Relaxed surfaces of Zr2TiN3 (P-3m1)

Miller indices refer to the conventional cell with roughly a = 3.2 Å, c = 7.7 Å. A slab's termination, or an adsorbate's site, needn't be the most stable one. Unless it was free, the lattice is the bulk crystal's, which may come from another functional.

A (10-12) slab (12 N, 4 Ti and 8 Zr atoms), relaxed in RPBE:
24
Lattice="3.197 0 0 0 9.5546 0 0 0 21.8897" pbc="T T F"
N 0 3.185 7.474
N 0 9.453 7.506
Zr 1.598 1.517 7.602
N 0 6.43 7.588
Zr 1.598 4.846 7.675
Ti 1.598 7.918 7.783
N 1.598 1.575 9.74
N 1.598 4.843 9.819
N 1.598 7.842 9.776
Zr 0 9.49 9.833
Zr 0 3.205 9.863
Ti 0 6.343 9.878
Ti 1.598 4.744 12.011
Zr 1.598 7.881 12.027
Zr 1.598 1.597 12.057
N 0 3.244 12.113
N 0 6.243 12.07
N 0 9.512 12.15
Ti 0 3.168 14.107
Zr 0 6.241 14.215
Zr 0 0.015 14.288
N 1.598 4.657 14.302
N 1.598 1.633 14.384
N 1.598 7.901 14.416

A (10-12) slab with N added as an adsorbate (25 N, 8 Ti and 16 Zr atoms), relaxed in RPBE with the first 24 atoms held:
49
Lattice="6.3939 0 0 0 9.5546 0 0 0 21.8897" pbc="T T F"
N 0 3.185 6.224
N 3.197 3.185 6.224
N 0 6.43 6.338
N 3.197 6.43 6.338
N 0 9.453 6.256
N 3.197 9.453 6.256
Zr 1.598 1.517 6.352
Zr 4.795 1.517 6.352
Zr 1.598 4.846 6.425
Zr 4.795 4.846 6.425
Ti 1.598 7.918 6.533
Ti 4.795 7.918 6.533
N 1.598 1.575 8.49
N 4.795 1.575 8.49
N 1.598 7.842 8.526
N 4.795 7.842 8.526
Zr 0 3.205 8.613
Zr 3.197 3.205 8.613
N 1.598 4.843 8.569
N 4.795 4.843 8.569
Ti 0 6.343 8.628
Ti 3.197 6.343 8.628
Zr 0 9.49 8.583
Zr 3.197 9.49 8.583
Ti 4.795 4.749 10.737
Ti 1.598 4.757 10.699
Zr 1.598 1.54 10.846
Zr 4.795 1.534 10.801
N 0.005 6.259 10.818
N 3.192 6.259 10.818
Zr 1.598 7.942 10.803
Zr 4.795 7.93 10.79
N 0.007 3.232 10.86
N 3.19 3.232 10.86
N 0.005 9.514 10.959
N 3.192 9.514 10.959
Ti 3.211 3.196 12.829
Ti 6.379 3.196 12.829
N 4.795 1.836 12.929
N 1.598 4.666 13.012
N 4.795 4.676 13.018
Zr 0.002 6.239 12.951
Zr 3.195 6.239 12.951
N 4.795 7.728 12.966
N 1.598 1.677 13.146
N 1.598 7.863 13.21
Zr 3.316 0.022 13.427
Zr 6.275 0.022 13.427
N 4.795 0.027 14.773

A (10-12) slab with N added as an adsorbate (25 N, 8 Ti and 16 Zr atoms), relaxed in RPBE with the first 24 atoms held:
49
Lattice="6.3939 0 0 0 9.5546 0 0 0 21.8897" pbc="T T F"
N 0 3.185 6.224
N 3.197 3.185 6.224
N 0 6.43 6.338
N 3.197 6.43 6.338
N 0 9.453 6.256
N 3.197 9.453 6.256
Zr 1.598 1.517 6.352
Zr 4.795 1.517 6.352
Zr 1.598 4.846 6.425
Zr 4.795 4.846 6.425
Ti 1.598 7.918 6.533
Ti 4.795 7.918 6.533
N 1.598 1.575 8.49
N 4.795 1.575 8.49
N 1.598 7.842 8.526
N 4.795 7.842 8.526
Zr 0 3.205 8.613
Zr 3.197 3.205 8.613
N 1.598 4.843 8.569
N 4.795 4.843 8.569
Ti 0 6.343 8.628
Ti 3.197 6.343 8.628
Zr 0 9.49 8.583
Zr 3.197 9.49 8.583
Ti 1.599 4.744 10.739
Zr 1.598 1.555 10.812
Zr 4.795 1.575 10.8
Ti 4.795 4.727 10.77
N 3.199 6.249 10.809
N 6.392 6.249 10.809
Zr 1.598 7.896 10.759
Zr 4.795 7.894 10.757
N 0.004 3.237 10.853
N 3.193 3.237 10.852
N 3.205 9.507 10.928
N 6.385 9.507 10.927
Ti 3.257 3.243 12.829
Ti 6.333 3.243 12.829
Zr 0 6.243 12.945
Zr 3.196 6.243 12.945
N 1.598 4.661 13.011
N 4.795 1.633 13.101
N 1.598 1.726 13.095
N 4.795 4.663 13.072
N 1.598 7.826 13.076
Zr 0.022 9.542 13.149
Zr 3.174 9.542 13.149
N 4.795 7.913 13.173
N 1.598 0.924 14.302

A (10-12) slab (24 N, 8 Ti and 16 Zr atoms), relaxed in RPBE with the first 24 atoms held:
48
Lattice="6.3939 0 0 0 9.5546 0 0 0 21.8897" pbc="T T F"
N 0 3.185 6.224
N 3.197 3.185 6.224
N 0 6.43 6.338
N 3.197 6.43 6.338
N 0 9.453 6.256
N 3.197 9.453 6.256
Zr 1.598 1.517 6.352
Zr 4.795 1.517 6.352
Zr 1.598 4.846 6.425
Zr 4.795 4.846 6.425
Ti 1.598 7.918 6.533
Ti 4.795 7.918 6.533
N 1.598 1.575 8.49
N 4.795 1.575 8.49
N 1.598 7.842 8.526
N 4.795 7.842 8.526
Zr 0 3.205 8.613
Zr 3.197 3.205 8.613
N 1.598 4.843 8.569
N 4.795 4.843 8.569
Ti 0 6.343 8.628
Ti 3.197 6.343 8.628
Zr 0 9.49 8.583
Zr 3.197 9.49 8.583
Zr 1.598 1.594 10.803
Zr 4.795 1.593 10.802
Ti 1.598 4.749 10.752
Ti 4.795 4.75 10.754
N 0 6.242 10.811
N 3.197 6.242 10.811
Zr 1.598 7.881 10.774
Zr 4.795 7.881 10.772
N 0 3.247 10.857
N 3.197 3.247 10.857
N 0 9.511 10.896
N 3.197 9.511 10.896
Ti 3.198 3.168 12.852
Ti 6.393 3.168 12.852
Zr 0 0.019 13.033
Zr 3.197 0.019 13.033
N 1.598 4.655 13.046
N 4.795 4.656 13.046
Zr 0 6.235 12.957
Zr 3.197 6.235 12.957
N 1.598 1.629 13.129
N 4.795 1.628 13.13
N 1.598 7.901 13.159
N 4.795 7.901 13.157

A (10-12) slab (15 N, 5 Ti and 10 Zr atoms), relaxed in r2SCAN:
30
Lattice="3.1712 0 0 0 9.4797 0 0 0 24.0788" pbc="T T F"
N 0 3.158 7.459
N 0 9.363 7.49
Zr 1.586 1.508 7.599
N 0 6.382 7.598
Zr 1.586 4.795 7.67
Ti 1.586 7.857 7.775
N 1.586 1.561 9.774
Zr 0 3.181 9.81
N 1.586 4.807 9.842
Ti 0 6.283 9.823
N 1.586 7.78 9.781
Zr 0 9.419 9.78
Ti 1.586 4.706 12.039
N 0 6.186 11.997
Zr 1.586 7.805 12.013
N 0 9.446 12.039
Zr 1.586 1.606 12.066
N 0 3.226 12.082
N 1.586 4.605 14.236
N 1.586 1.632 14.297
Ti 0 3.129 14.256
Zr 0 6.231 14.269
N 1.586 7.851 14.305
Zr 0 9.473 14.299
Ti 1.586 1.555 16.304
Zr 1.586 4.617 16.409
N 0 3.03 16.481
Zr 1.586 7.904 16.48
N 0 0.049 16.589
N 0 6.254 16.619

A (10-13) slab (36 N, 12 Ti and 24 Zr atoms), relaxed in r2SCAN:
72
Lattice="6.3424 0 0 1.5856 11.2949 0 0 0 26.2717" pbc="T T F"
Ti 6.342 0.417 7.63
N 1.456 1.643 7.73
N 4.884 1.643 7.735
Zr 3.169 3.044 8.138
Zr 6.339 3.246 8.207
N 4.728 4.728 8.35
N 1.607 4.729 8.352
Zr 3.165 6.23 8.89
Zr 6.345 6.274 8.905
N 1.587 7.795 9.139
N 4.754 7.812 9.134
N 1.584 10.7 9.417
Ti 3.221 9.161 9.582
Ti 6.3 9.157 9.574
N 4.752 10.672 9.679
Zr 1.608 0.98 9.887
Zr 4.718 0.971 9.898
N 3.17 2.628 10.258
N 6.341 2.646 10.281
Zr 1.588 4.239 10.67
Zr 4.753 4.243 10.662
N 3.169 5.821 11.028
N 6.345 5.82 11.032
Ti 1.585 7.268 11.308
Ti 4.758 7.268 11.312
N 3.166 8.745 11.541
N 6.344 8.749 11.549
Zr 1.59 10.377 11.778
Zr 4.748 10.341 11.903
N 1.585 0.629 12.201
N 4.753 0.641 12.152
Zr 3.16 2.212 12.495
Zr 6.346 2.234 12.523
N 1.587 3.812 12.876
N 4.752 3.814 12.873
Ti 3.172 5.276 13.114
Ti 6.342 5.294 13.157
N 1.584 6.758 13.396
N 4.762 6.756 13.399
Zr 3.168 8.336 13.749
Zr 6.353 8.358 13.777
N 1.586 9.941 14.071
N 4.76 9.929 14.12
Zr 4.765 0.229 14.369
Zr 1.581 0.193 14.494
N 3.169 1.821 14.722
N 6.347 1.825 14.731
Ti 1.587 3.302 14.964
Ti 4.756 3.302 14.96
N 3.169 4.75 15.239
N 6.345 4.749 15.244
Zr 1.583 6.332 15.602
Zr 4.76 6.327 15.609
N 3.172 7.924 15.991
N 6.344 7.942 16.014
Zr 1.563 9.59 16.385
Zr 4.795 9.599 16.374
N 6.348 11.193 16.592
Ti 3.214 1.413 16.698
Ti 6.293 1.409 16.69
N 3.173 11.165 16.855
N 1.585 2.775 17.133
N 4.759 2.758 17.138
Zr 3.168 4.297 17.367
Zr 6.349 4.34 17.381
N 1.564 5.841 17.919
N 4.786 5.842 17.922
Zr 3.174 7.324 18.064
Zr 6.344 7.526 18.134
N 1.715 8.927 18.542
N 4.63 8.928 18.536
Ti 3.172 10.153 18.642
